Relaxed surfaces of Ga2SnBi2 (I4/mmm)

Miller indices refer to the conventional cell with roughly a = 3.9 Å, c = 17.5 Å. A slab's termination, or an adsorbate's site, needn't be the most stable one. Unless it was free, the lattice is the bulk crystal's, which may come from another functional.

A (103) slab (10 Bi, 10 Ga and 5 Sn atoms), relaxed in r2SCAN+rVV10 with the first 9 atoms held:
25
Lattice="3.8605 0 0 -1.9302 10.4016 0 0 0 28.8911" pbc="T T F"
Bi 0 3.52 11.831
Ga 0 0.365 12.04
Ga 0 9.692 13.644
Bi 0 6.538 13.854
Sn 1.93 3.954 14.446
Bi 0 1.37 15.038
Ga 1.93 8.618 15.247
Ga 0 7.543 16.851
Bi 0 4.389 17.06
Ga 1.924 4.996 7.13
Bi -0.005 7.274 7.741
Bi 1.93 1.564 7.947
Ga -0.007 3.745 8.63
Sn 1.925 9.682 9.052
Sn 1.924 5.539 10.057
Ga 1.931 1.494 10.729
Bi -0.009 7.916 10.893
Bi -1.921 10.394 17.998
Ga 1.929 6.414 18.162
Sn 1.937 2.37 18.834
Sn 0.005 8.628 19.839
Ga 0.007 4.163 20.261
Bi 1.931 6.345 20.945
Bi 0.005 0.634 21.15
Ga 1.937 2.913 21.761

A (103) slab (14 Bi, 14 Ga and 7 Sn atoms), relaxed in r2SCAN+rVV10 with the first 9 atoms held:
35
Lattice="3.8605 0 0 -1.9302 10.4016 0 0 0 35.3049" pbc="T T F"
Bi 0 1.37 15.038
Ga 1.93 8.618 15.247
Ga 0 7.543 16.851
Bi 0 4.389 17.06
Sn 1.93 1.805 17.652
Bi 1.93 9.623 18.244
Ga 1.93 6.468 18.454
Ga 0 5.394 20.058
Bi 0 2.24 20.267
Ga 1.906 4.914 7.219
Bi 1.902 1.399 7.94
Bi -0.03 7.172 7.996
Ga -0.025 3.579 8.585
Sn 1.902 9.619 9.09
Sn 1.91 5.547 10.096
Ga 1.92 1.42 10.783
Bi -0.023 7.865 11.238
Bi -0.021 3.523 11.643
Ga 1.925 10.37 11.912
Ga -0.001 9.814 13.689
Bi -0.006 6.434 14.146
Sn 1.929 3.883 14.335
Sn 0.001 10.128 20.969
Bi 1.936 7.577 21.159
Ga 1.931 4.198 21.616
Ga 0.006 3.641 23.393
Bi 0.021 0.087 23.662
Bi 1.954 6.146 24.067
Ga 1.941 2.19 24.522
Sn 0.02 8.465 25.209
Sn 0.028 4.392 26.214
Ga 0.025 0.031 26.72
Bi 1.96 6.839 27.308
Bi 1.959 2.21 27.365
Ga 0.024 9.097 28.086

A (001) slab (8 Bi, 8 Ga and 4 Sn atoms), relaxed in r2SCAN+rVV10 with the first 10 atoms held:
20
Lattice="5.4595 0 0 0 5.4595 0 0 0 31.7414" pbc="T T F"
Ga 1.365 1.365 13.367
Ga 4.095 1.365 13.367
Ga 1.365 4.095 13.367
Ga 4.095 4.095 13.367
Bi 2.73 0 15.871
Bi 0 2.73 15.871
Sn 0 0 17.687
Sn 2.73 2.73 17.687
Bi 2.73 0 19.504
Bi 0 2.73 19.504
Bi 0 0 7.323
Sn 2.73 0 8.859
Sn 0 2.73 8.859
Bi 2.73 2.73 10.356
Bi 0 0 11.137
Ga 1.286 1.286 21.843
Ga 4.173 1.286 21.843
Ga 1.286 4.173 21.843
Ga 4.173 4.173 21.843
Bi 2.73 2.73 23.78

A (001) slab (12 Bi, 12 Ga and 6 Sn atoms), relaxed in r2SCAN+rVV10 with the first 8 atoms held:
30
Lattice="5.4595 0 0 0 5.4595 0 0 0 40.3821" pbc="T T F"
Sn 0 0 17.687
Sn 2.73 2.73 17.687
Bi 2.73 0 19.504
Bi 0 2.73 19.504
Ga 1.365 1.365 22.008
Ga 4.095 1.365 22.008
Ga 1.365 4.095 22.008
Ga 4.095 4.095 22.008
Bi 0 0 7.184
Sn 2.73 0 8.718
Sn 0 2.73 8.709
Bi 2.73 2.73 10.231
Bi 0 0 11.261
Ga 1.427 1.413 13.363
Ga 4.033 1.413 13.363
Ga 1.427 4.047 13.363
Ga 4.033 4.047 13.363
Bi 0 2.73 15.689
Bi 2.73 0 15.771
Bi 0 0 24.568
Bi 2.73 2.73 24.567
Sn 0 2.73 26.195
Sn 2.73 0 26.353
Bi 2.73 2.73 28.419
Bi 0 0 28.462
Ga 1.444 1.295 30.694
Ga 4.015 1.295 30.694
Ga 1.444 4.165 30.694
Ga 4.015 4.165 30.694
Bi 0 2.73 32.639

A (112) slab (12 Bi, 12 Ga and 6 Sn atoms), relaxed in r2SCAN+rVV10 with the first 10 atoms held:
30
Lattice="5.4595 0 0 0 9.0616 0 0 0 28.5694" pbc="T T F"
Bi 0 4.862 12.436
Ga 1.365 2.064 12.983
Ga 4.095 2.064 12.983
Sn 2.73 6.595 12.983
Bi 0 8.327 13.531
Bi 2.73 4.04 15.039
Ga 1.365 1.242 15.586
Ga 4.095 1.242 15.586
Sn 0 5.772 15.586
Bi 2.73 7.505 16.133
Bi 0 6.262 6.814
Sn 2.73 8.185 7.217
Ga 1.461 3.852 7.55
Ga 3.999 3.852 7.55
Bi 0 1.351 7.7
Sn 0 6.646 9.765
Bi 2.73 4.289 10.234
Bi 2.73 8.24 10.215
Ga 1.31 1.743 10.34
Ga 4.149 1.743 10.34
Ga 1.42 1.562 18.229
Ga 4.04 1.562 18.229
Bi 0 8.078 18.335
Bi 0 4.127 18.354
Sn 2.73 5.721 18.804
Bi 2.73 1.954 20.869
Ga 1.269 8.515 21.019
Ga 4.19 8.515 21.019
Sn 0 4.182 21.352
Bi 2.73 6.105 21.755

A (112) slab (16 Bi, 16 Ga and 8 Sn atoms), relaxed in r2SCAN+rVV10 with the first 10 atoms held:
40
Lattice="5.4595 0 0 0 9.0616 0 0 0 33.7753" pbc="T T F"
Bi 2.73 4.04 15.039
Ga 1.365 1.242 15.586
Ga 4.095 1.242 15.586
Sn 0 5.772 15.586
Bi 2.73 7.505 16.133
Bi 0 3.218 17.642
Ga 1.365 0.419 18.189
Ga 4.095 0.419 18.189
Sn 2.73 4.95 18.189
Bi 0 6.682 18.736
Bi 0 6.58 6.636
Sn 2.73 8.353 7.262
Ga 1.453 4.215 7.524
Ga 4.006 4.215 7.524
Bi 0 1.702 7.597
Sn 0 6.568 9.634
Ga 1.344 1.913 10.196
Ga 4.116 1.913 10.196
Bi 2.73 4.551 10.23
Bi 2.73 8.366 10.251
Bi 0 4.82 12.679
Ga 1.39 2.043 12.843
Ga 4.07 2.043 12.843
Sn 2.73 6.599 12.961
Bi 0 8.496 13.575
Bi 2.73 2.226 20.2
Sn 0 4.123 20.814
Ga 1.34 8.68 20.932
Ga 4.12 8.68 20.932
Bi 2.73 5.903 21.097
Bi 0 2.357 23.524
Bi 0 6.172 23.546
Ga 1.386 8.809 23.579
Ga 4.073 8.809 23.579
Sn 2.73 4.154 24.141
Bi 2.73 9.02 26.179
Ga 1.277 6.508 26.252
Ga 4.183 6.508 26.252
Sn 0 2.37 26.513
Bi 2.73 4.142 27.14

A (101) slab (8 Bi, 8 Ga and 4 Sn atoms), relaxed in r2SCAN+rVV10 with the first 8 atoms held:
20
Lattice="3.8605 0 0 -1.9302 8.8537 0 0 0 28.5885" pbc="T T F"
Bi 0 5.818 11.543
Bi 1.93 0.511 12.336
Ga 0 2.954 12.881
Sn 1.93 7.17 13.823
Ga 1.93 2.533 14.765
Bi 0 4.976 15.311
Bi 0 8.523 16.103
Ga 0 2.112 16.649
Ga 1.935 5.75 6.523
Bi 0.004 7.893 7.483
Bi 1.945 3.396 8.342
Ga 0.014 5.411 8.762
Sn 1.932 8.04 10.001
Ga 1.926 3.409 11.174
Ga 1.938 3.948 17.417
Sn 1.918 6.634 18.216
Ga 0.011 2.966 19.132
Bi 1.937 0.834 19.307
Bi -0.004 5.496 20.402
Sn 1.936 7.974 21.013

A (101) slab (12 Bi, 12 Ga and 6 Sn atoms), relaxed in r2SCAN+rVV10 with the first 8 atoms held:
30
Lattice="3.8605 0 0 -1.9302 8.8537 0 0 0 36.1237" pbc="T T F"
Bi 0 4.976 15.311
Bi 0 8.523 16.103
Ga 0 2.112 16.649
Sn 1.93 6.329 17.591
Ga 1.93 1.692 18.533
Bi 0 4.135 19.079
Bi 0 7.681 19.871
Ga 0 1.271 20.417
Ga 1.942 3.326 6.743
Bi 0.013 5.304 7.428
Bi 1.939 0.914 8.121
Ga 0.008 2.831 8.928
Sn 1.926 6.013 9.953
Bi -0.004 8.346 11.104
Bi 0.009 3.888 11.45
Ga 1.937 2.015 12.443
Sn 1.928 7.089 13.462
Ga 0.002 0.963 14.057
Ga 1.931 2.73 14.939
Sn 1.937 5.525 21.391
Ga 1.934 0.765 22.201
Bi 0.013 3.239 22.623
Ga 1.938 8.666 23.726
Bi 0.011 6.502 24.494
Ga 1.947 1.773 24.698
Sn 1.946 4.299 25.855
Ga 0.018 0.702 26.272
Bi 0.016 7.647 27.332
Bi 0.013 3.03 27.971
Sn 1.94 5.38 28.71

A (213) slab (14 Bi, 14 Ga and 7 Sn atoms), relaxed in r2SCAN+rVV10 with the first 13 atoms held:
35
Lattice="8.6323 0 0 -0.8632 9.0204 0 0 0 25.2095" pbc="T T F"
Bi 0 9.015 10.646
Sn 3.453 1.983 10.951
Bi 6.043 3.971 11.256
Ga 4.316 6.617 11.364
Ga 6.906 6.865 12.191
Bi 6.043 0.49 12.299
Sn 0 2.478 12.605
Bi 2.59 4.466 12.91
Ga 0.863 7.112 13.018
Ga 3.453 7.36 13.845
Bi 2.59 0.986 13.953
Sn 5.179 2.974 14.259
Bi 7.769 4.962 14.564
Sn 1.689 0.983 7.516
Bi 5.872 7.156 7.508
Ga 0.197 7.269 7.729
Bi 4.363 2.45 8.068
Ga 1.796 5.302 8.327
Ga 4.37 5.184 9.019
Sn 6.634 0.725 9.135
Bi 0.163 2.999 9.216
Bi 2.841 8.064 9.329
Ga 7.279 6.116 9.697
Ga 1.044 5.888 10.759
Ga 6.725 8.089 14.451
Ga 0.49 7.861 15.513
Bi 4.928 5.913 15.88
Bi -0.163 1.958 15.993
Sn 1.999 4.231 16.074
Ga 3.399 8.793 16.191
Ga 5.973 8.675 16.883
Bi 4.269 2.506 17.141
Ga 7.572 6.708 17.48
Sn 6.944 3.974 17.694
Bi 1.897 6.82 17.701

A (116) slab (12 Bi, 12 Ga and 6 Sn atoms), relaxed in r2SCAN+rVV10 with the first 12 atoms held:
30
Lattice="5.4595 0 0 0 11.9049 0 0 0 25.8295" pbc="T T F"
Bi 2.73 11.224 10.674
Bi 0 3.835 11.193
Sn 0 0.638 11.924
Ga 1.365 6.591 11.924
Ga 4.095 6.591 11.924
Bi 0 9.347 12.656
Bi 2.73 1.957 13.174
Ga 1.365 4.713 13.905
Ga 4.095 4.713 13.905
Sn 2.73 10.665 13.905
Bi 2.73 7.469 14.637
Bi 0 0.079 15.155
Bi 0 8.303 7.723
Ga 1.466 10.745 7.936
Ga 3.993 10.745 7.936
Sn 0 4.4 8.132
Bi 0 1.221 8.711
Bi 2.73 5.747 8.939
Sn 2.73 2.771 9.717
Ga 1.434 8.56 10.157
Ga 4.026 8.56 10.157
Ga 1.296 2.743 15.673
Ga 4.163 2.743 15.673
Sn 0 8.533 16.112
Bi 0 5.557 16.891
Bi 2.73 10.082 17.119
Sn 2.73 6.903 17.697
Ga 1.263 0.558 17.893
Ga 4.196 0.558 17.893
Bi 2.73 3.001 18.106

A (105) slab (12 Bi, 12 Ga and 6 Sn atoms), relaxed in r2SCAN+rVV10 with the first 10 atoms held:
30
Lattice="3.8605 0 0 -1.9302 12.954 0 0 0 28.6227" pbc="T T F"
Ga 1.93 2.893 12.38
Bi 1.93 6.001 12.958
Sn 0 8.651 13.024
Bi 1.93 11.301 13.09
Ga 0 1.455 13.668
Ga 1.93 0.017 14.955
Bi 1.93 3.125 15.533
Sn 0 5.775 15.599
Bi 1.93 8.425 15.665
Ga 1.93 11.533 16.243
Bi 3.851 0.051 6.911
Ga 1.917 10.014 7.296
Ga -0.013 8.344 8.182
Sn 1.929 2.167 8.3
Bi -0.01 5.396 8.465
Sn -0.013 11.834 9.086
Ga 1.92 6.523 10.172
Bi 1.913 9.335 10.313
Bi -0.006 1.089 10.603
Ga -0.001 4.348 11.213
Ga 0.001 10.077 17.409
Bi 1.936 0.383 18.02
Bi 1.948 5.091 18.31
Ga 1.94 7.903 18.451
Sn 0.013 2.592 19.536
Bi 0.01 9.03 20.158
Sn 1.931 12.258 20.322
Ga 0.013 6.082 20.441
Ga 1.943 4.412 21.327
Bi 1.939 1.421 21.712

A (116) slab with CO added as an adsorbate (8 Bi, 1 C, 8 Ga, 1 O and 4 Sn atoms), relaxed in RPBE with the first 11 atoms held:
22
Lattice="5.6451 0 0 0 12.2026 0 0 0 22.1029" pbc="T T F"
Bi 0 7.937 6.571
Ga 1.436 10.716 6.669
Ga 4.209 10.716 6.669
Sn 0 4.552 6.901
Bi 0 1.14 7.706
Bi 2.823 5.216 8.15
Sn 2.823 2.168 8.806
Ga 1.434 8.491 8.944
Ga 4.211 8.491 8.944
Bi 2.823 10.99 9.503
Bi 0 4.073 10.1
Ga 1.396 6.563 10.64
Ga 4.262 6.568 10.646
Sn 0.001 0.63 10.796
Bi 0.001 9.773 11.501
Bi 2.823 1.693 11.902
Sn 2.824 10.634 12.678
Ga 1.332 4.196 13.123
Ga 4.303 4.193 13.139
Bi 2.823 6.821 13.067
C 2.805 3.608 14.763
O 2.797 3.243 15.878

A (116) slab with CO added as an adsorbate (8 Bi, 1 C, 8 Ga, 1 O and 4 Sn atoms), relaxed in RPBE with the first 11 atoms held:
22
Lattice="5.6451 0 0 0 12.2026 0 0 0 22.1029" pbc="T T F"
Bi 0 7.937 6.571
Ga 1.436 10.716 6.669
Ga 4.209 10.716 6.669
Sn 0 4.552 6.901
Bi 0 1.14 7.706
Bi 2.823 5.216 8.15
Sn 2.823 2.168 8.806
Ga 1.434 8.491 8.944
Ga 4.211 8.491 8.944
Bi 2.823 10.99 9.503
Bi 0 4.073 10.1
Ga 1.381 6.58 10.676
Ga 4.264 6.58 10.676
Sn 0 0.656 10.796
Bi 0 9.822 11.467
Bi 2.823 1.742 11.89
Sn 2.823 10.591 12.692
Ga 1.402 4.409 12.954
Ga 4.243 4.409 12.954
Bi 2.823 7.192 13.028
C 2.823 7.658 17.613
O 2.823 8.685 18.108

A (116) slab with CO added as an adsorbate (8 Bi, 1 C, 8 Ga, 1 O and 4 Sn atoms), relaxed in RPBE with the first 11 atoms held:
22
Lattice="5.6451 0 0 0 12.2026 0 0 0 22.1029" pbc="T T F"
Bi 0 7.937 6.571
Ga 1.436 10.716 6.669
Ga 4.209 10.716 6.669
Sn 0 4.552 6.901
Bi 0 1.14 7.706
Bi 2.823 5.216 8.15
Sn 2.823 2.168 8.806
Ga 1.434 8.491 8.944
Ga 4.211 8.491 8.944
Bi 2.823 10.99 9.503
Bi 0 4.073 10.1
Ga 1.376 6.581 10.677
Ga 4.259 6.579 10.677
Sn -0.001 0.656 10.796
Bi 0 9.822 11.466
Bi 2.822 1.742 11.889
Sn 2.823 10.586 12.693
Ga 4.239 4.412 12.948
Ga 1.399 4.41 12.956
Bi 2.815 7.195 13.029
C 2.591 2.058 16.843
O 1.915 1.159 17.029

A (116) slab (8 Bi, 8 Ga and 4 Sn atoms), relaxed in RPBE with the first 11 atoms held:
20
Lattice="5.6451 0 0 0 12.2026 0 0 0 22.1029" pbc="T T F"
Bi 0 7.937 6.571
Ga 1.436 10.716 6.669
Ga 4.209 10.716 6.669
Sn 0 4.552 6.901
Bi 0 1.14 7.706
Bi 2.823 5.216 8.15
Sn 2.823 2.168 8.806
Ga 1.434 8.491 8.944
Ga 4.211 8.491 8.944
Bi 2.823 10.99 9.503
Bi 0 4.073 10.1
Ga 1.376 6.581 10.677
Ga 4.259 6.579 10.677
Sn -0.001 0.656 10.796
Bi 0 9.822 11.466
Bi 2.822 1.742 11.889
Sn 2.823 10.586 12.693
Ga 4.239 4.412 12.948
Ga 1.399 4.41 12.956
Bi 2.815 7.195 13.029
